Relaxed crystal structures

ZnIn2Ga2O7 (P63/mmc), relaxed in r2SCAN:
{"group": "P6_3/mmc", "cell": {"a": 3.354, "c": 29.53}, "sites": [["In", "4f", "1/3", "2/3", 0.1488], ["Zn", "2b", 0, 0, 0.25], ["Ga", "4f", "2/3", "1/3", 0.0432], ["O", "2c", "1/3", "2/3", 0.25], ["O", "4e", 0, 0, 0.1745], ["O", "4f", "2/3", "1/3", 0.104], ["O", "4f", "1/3", "2/3", 0.029]]}

ZnIn2Ga2O7 (P-6m2), relaxed in r2SCAN:
{"group": "P-6m2", "cell": {"a": 3.314, "c": 29.242}, "sites": [["Ga", "1a", 0, 0, 0], ["O", "1c", "1/3", "2/3", 0], ["O", "2g", 0, 0, 0.067], ["In", "2h", "1/3", "2/3", 0.1032], ["O", "2i", "2/3", "1/3", 0.1394], ["Ga", "2i", "2/3", "1/3", 0.2064], ["O", "2h", "1/3", "2/3", 0.2062], ["O", "2i", "2/3", "1/3", 0.2733], ["Zn", "2h", "1/3", "2/3", 0.2932], ["O", "2h", "1/3", "2/3", 0.3602], ["In", "2i", "2/3", "1/3", 0.3969], ["O", "2g", 0, 0, 0.433], ["Ga", "1b", 0, 0, 0.5], ["O", "1f", "2/3", "1/3", 0.5]]}

ZnIn2Ga2O7 (P63mc), relaxed in r2SCAN:
{"group": "P6_3mc", "cell": {"a": 3.315, "c": 29.226}, "sites": [["Ga", "2a", 0, 0, 0], ["O", "2b", "1/3", "2/3", 0.0005], ["O", "2a", 0, 0, 0.0673], ["In", "2b", "1/3", "2/3", 0.1031], ["O", "2b", "2/3", "1/3", 0.1397], ["Ga", "2b", "2/3", "1/3", 0.2065], ["O", "2b", "1/3", "2/3", 0.2067], ["O", "2b", "2/3", "1/3", 0.2736], ["Zn", "2b", "1/3", "2/3", 0.2931], ["O", "2b", "1/3", "2/3", 0.3603], ["In", "2b", "2/3", "1/3", 0.3967], ["O", "2a", 0, 0, 0.4332]]}

ZnSc2Ga2O7 (R3m), relaxed in r2SCAN:
{"group": "R3m", "cell": {"a": 3.275, "c": 43.224}, "sites": [["Ga", "3a", 0, 0, 0], ["O", "3a", 0, 0, 0.3332], ["O", "3a", 0, 0, 0.0452], ["Sc", "3a", 0, 0, 0.4016], ["O", "3a", 0, 0, 0.7578], ["Ga", "3a", 0, 0, 0.8031], ["O", "3a", 0, 0, 0.4692], ["O", "3a", 0, 0, 0.8486], ["Zn", "3a", 0, 0, 0.5296], ["O", "3a", 0, 0, 0.5749], ["Sc", "3a", 0, 0, 0.2652], ["O", "3a", 0, 0, 0.9547]]}

ZnSc2Al2O7 (R3m), relaxed in r2SCAN:
{"group": "R3m", "cell": {"a": 3.216, "c": 42.59}, "sites": [["Al", "3a", 0, 0, 0], ["O", "3a", 0, 0, 0.3332], ["O", "3a", 0, 0, 0.0437], ["Sc", "3a", 0, 0, 0.4011], ["O", "3a", 0, 0, 0.7582], ["Al", "3a", 0, 0, 0.8021], ["O", "3a", 0, 0, 0.4682], ["O", "3a", 0, 0, 0.8462], ["Zn", "3a", 0, 0, 0.5287], ["O", "3a", 0, 0, 0.5746], ["Sc", "3a", 0, 0, 0.2658], ["O", "3a", 0, 0, 0.9561]]}

ZnSc2Ga2O7 (P63mc), relaxed in r2SCAN:
{"group": "P6_3mc", "cell": {"a": 3.278, "c": 28.766}, "sites": [["Ga", "2a", 0, 0, 0], ["O", "2b", "1/3", "2/3", 0], ["O", "2a", 0, 0, 0.0679], ["Sc", "2b", "1/3", "2/3", 0.1024], ["O", "2b", "2/3", "1/3", 0.1369], ["Ga", "2b", "2/3", "1/3", 0.2049], ["O", "2b", "1/3", "2/3", 0.2043], ["O", "2b", "2/3", "1/3", 0.2733], ["Zn", "2b", "1/3", "2/3", 0.2945], ["O", "2b", "1/3", "2/3", 0.3625], ["Sc", "2b", "2/3", "1/3", 0.3977], ["O", "2a", 0, 0, 0.4321]]}

ZnSc2Al2O7 (Pm), relaxed in r2SCAN:
{"group": "Pm", "cell": {"a": 5.591, "b": 3.217, "c": 14.259, "beta": 96.73}, "sites": [["Al", "1a", 0, 0, 0], ["Al", "1b", 0.5057, 0.5, -0.0007], ["O", "1a", 0.3352, 0, 0.0024], ["O", "1b", 0.8357, 0.5, 0.9948], ["O", "1a", 0.0309, 0, 0.1312], ["O", "1b", 0.5548, 0.5, 0.1296], ["Sc", "1a", 0.3934, 0, 0.1945], ["Sc", "1b", 0.8986, 0.5, 0.2102], ["O", "1a", 0.7449, 0, 0.2809], ["O", "1b", 0.2581, 0.5, 0.2671], ["Al", "1a", 0.7987, 0, 0.4133], ["Zn", "1b", 0.3025, 0.5, 0.4055], ["O", "1a", 0.4914, 0, 0.4381], ["O", "1b", 0.9522, 0.5, 0.4189], ["Al", "1a", 0.5399, 0, 0.5834], ["Zn", "1b", 0.0416, 0.5, 0.5899], ["O", "1a", 0.849, 0, 0.5571], ["O", "1b", 0.3874, 0.5, 0.573], ["O", "1a", 0.5887, 0, 0.7169], ["O", "1b", 0.0864, 0.5, 0.728], ["Sc", "1a", 0.2743, 0, 0.7963], ["Sc", "1b", 0.7775, 0.5, 0.7982], ["O", "1a", 0.9647, 0, 0.8674], ["O", "1b", 0.463, 0.5, 0.8678]]}

ZnIn2Al2O7 (R3m), relaxed in r2SCAN:
{"group": "R3m", "cell": {"a": 3.251, "c": 43.458}, "sites": [["Al", "3a", 0, 0, 0], ["O", "3a", 0, 0, 0.3335], ["O", "3a", 0, 0, 0.0433], ["In", "3a", 0, 0, 0.4016], ["O", "3a", 0, 0, 0.7601], ["Al", "3a", 0, 0, 0.8034], ["O", "3a", 0, 0, 0.4699], ["O", "3a", 0, 0, 0.8466], ["Zn", "3a", 0, 0, 0.5278], ["O", "3a", 0, 0, 0.573], ["In", "3a", 0, 0, 0.265], ["O", "3a", 0, 0, 0.9568]]}

ZnAl2Rh2O7 (R3m), relaxed in r2SCAN:
{"group": "R3m", "cell": {"a": 3.134, "c": 43.031}, "sites": [["Al", "3a", 0, 0, 0], ["O", "3a", 0, 0, 0.3332], ["O", "3a", 0, 0, 0.0446], ["Rh", "3a", 0, 0, 0.4013], ["O", "3a", 0, 0, 0.7579], ["Al", "3a", 0, 0, 0.8028], ["O", "3a", 0, 0, 0.4692], ["O", "3a", 0, 0, 0.847], ["Zn", "3a", 0, 0, 0.5305], ["O", "3a", 0, 0, 0.5758], ["Rh", "3a", 0, 0, 0.2653], ["O", "3a", 0, 0, 0.9552]]}

ZnAl2Rh2O7 (R3m), relaxed in r2SCAN:
{"group": "R3m", "cell": {"a": 3.143, "c": 42.498}, "sites": [["Al", "3a", 0, 0, 0], ["O", "3a", 0, 0, 0.3333], ["O", "3a", 0, 0, 0.0447], ["Rh", "3a", 0, 0, 0.7342], ["O", "3a", 0, 0, 0.4237], ["Al", "3a", 0, 0, 0.4685], ["O", "3a", 0, 0, 0.1346], ["O", "3a", 0, 0, 0.5133], ["Zn", "3a", 0, 0, 0.1968], ["O", "3a", 0, 0, 0.2427], ["Rh", "3a", 0, 0, 0.5991], ["O", "3a", 0, 0, 0.9552]]}

ZnSc2Al2O7 (R3m), relaxed in r2SCAN:
{"group": "R3m", "cell": {"a": 3.184, "c": 43.573}, "sites": [["Al", "3a", 0, 0, 0], ["O", "3a", 0, 0, 0.3337], ["O", "3a", 0, 0, 0.0444], ["Sc", "3a", 0, 0, 0.7352], ["O", "3a", 0, 0, 0.4264], ["Al", "3a", 0, 0, 0.4703], ["O", "3a", 0, 0, 0.1371], ["O", "3a", 0, 0, 0.5139], ["Zn", "3a", 0, 0, 0.1961], ["O", "3a", 0, 0, 0.2412], ["Sc", "3a", 0, 0, 0.5982], ["O", "3a", 0, 0, 0.9562]]}

ZnAl2Ir2O7 (R3m), relaxed in r2SCAN:
{"group": "R3m", "cell": {"a": 3.19, "c": 41.936}, "sites": [["Al", "3a", 0, 0, 0], ["O", "3a", 0, 0, 0.3335], ["O", "3a", 0, 0, 0.0454], ["Ir", "3a", 0, 0, 0.7343], ["O", "3a", 0, 0, 0.4233], ["Al", "3a", 0, 0, 0.4686], ["O", "3a", 0, 0, 0.1348], ["O", "3a", 0, 0, 0.5138], ["Zn", "3a", 0, 0, 0.1965], ["O", "3a", 0, 0, 0.2434], ["Ir", "3a", 0, 0, 0.5992], ["O", "3a", 0, 0, 0.9548]]}

ZnCo2Al2O7 (R3m), relaxed in r2SCAN:
{"group": "R3m", "cell": {"a": 3.024, "c": 42.273}, "sites": [["Al", "3a", 0, 0, 0], ["O", "3a", 0, 0, 0.3328], ["O", "3a", 0, 0, 0.0452], ["Co", "3a", 0, 0, 0.7334], ["O", "3a", 0, 0, 0.4214], ["Al", "3a", 0, 0, 0.4673], ["O", "3a", 0, 0, 0.1332], ["O", "3a", 0, 0, 0.5126], ["Zn", "3a", 0, 0, 0.1987], ["O", "3a", 0, 0, 0.2446], ["Co", "3a", 0, 0, 0.5995], ["O", "3a", 0, 0, 0.9541]]}

ZnAl2Rh2O7 (P63mc), relaxed in r2SCAN:
{"group": "P6_3mc", "cell": {"a": 3.144, "c": 28.311}, "sites": [["Al", "2b", "1/3", "2/3", 0], ["O", "2b", "2/3", "1/3", -0.0001], ["O", "2b", "1/3", "2/3", 0.0671], ["Rh", "2a", 0, 0, 0.1013], ["O", "2b", "2/3", "1/3", 0.1356], ["Al", "2b", "2/3", "1/3", 0.2029], ["O", "2b", "1/3", "2/3", 0.2021], ["O", "2b", "2/3", "1/3", 0.27], ["Zn", "2b", "1/3", "2/3", 0.2952], ["O", "2b", "1/3", "2/3", 0.3641], ["Rh", "2a", 0, 0, 0.3987], ["O", "2b", "2/3", "1/3", 0.4328]]}

ZnAl2Rh2O7 (P-1), relaxed in r2SCAN:
{"group": "P-1", "cell": {"a": 6.466, "b": 6.042, "c": 7.586, "alpha": 67.79, "beta": 104.47, "gamma": 76.39}, "sites": [["Zn", "2i", 0.1693, 0.2269, 0.958], ["Al", "2i", 0.4243, 0.5961, 0.1286], ["Al", "2i", 0.1443, 0.855, 0.7257], ["Rh", "2i", 0.2707, 0.7144, 0.4212], ["Rh", "2i", 0.2872, 0.2129, 0.4331], ["O", "2i", 0.1352, 0.1054, 0.2324], ["O", "2i", 0.825, 0.422, 0.7787], ["O", "2i", 0.2767, 0.9228, 0.9303], ["O", "2i", 0.3033, 0.4982, 0.917], ["O", "2i", 0.5576, 0.6568, 0.3583], ["O", "2i", 0.5841, 0.1958, 0.3571], ["O", "2i", -0.009, 0.8038, 0.4982]]}
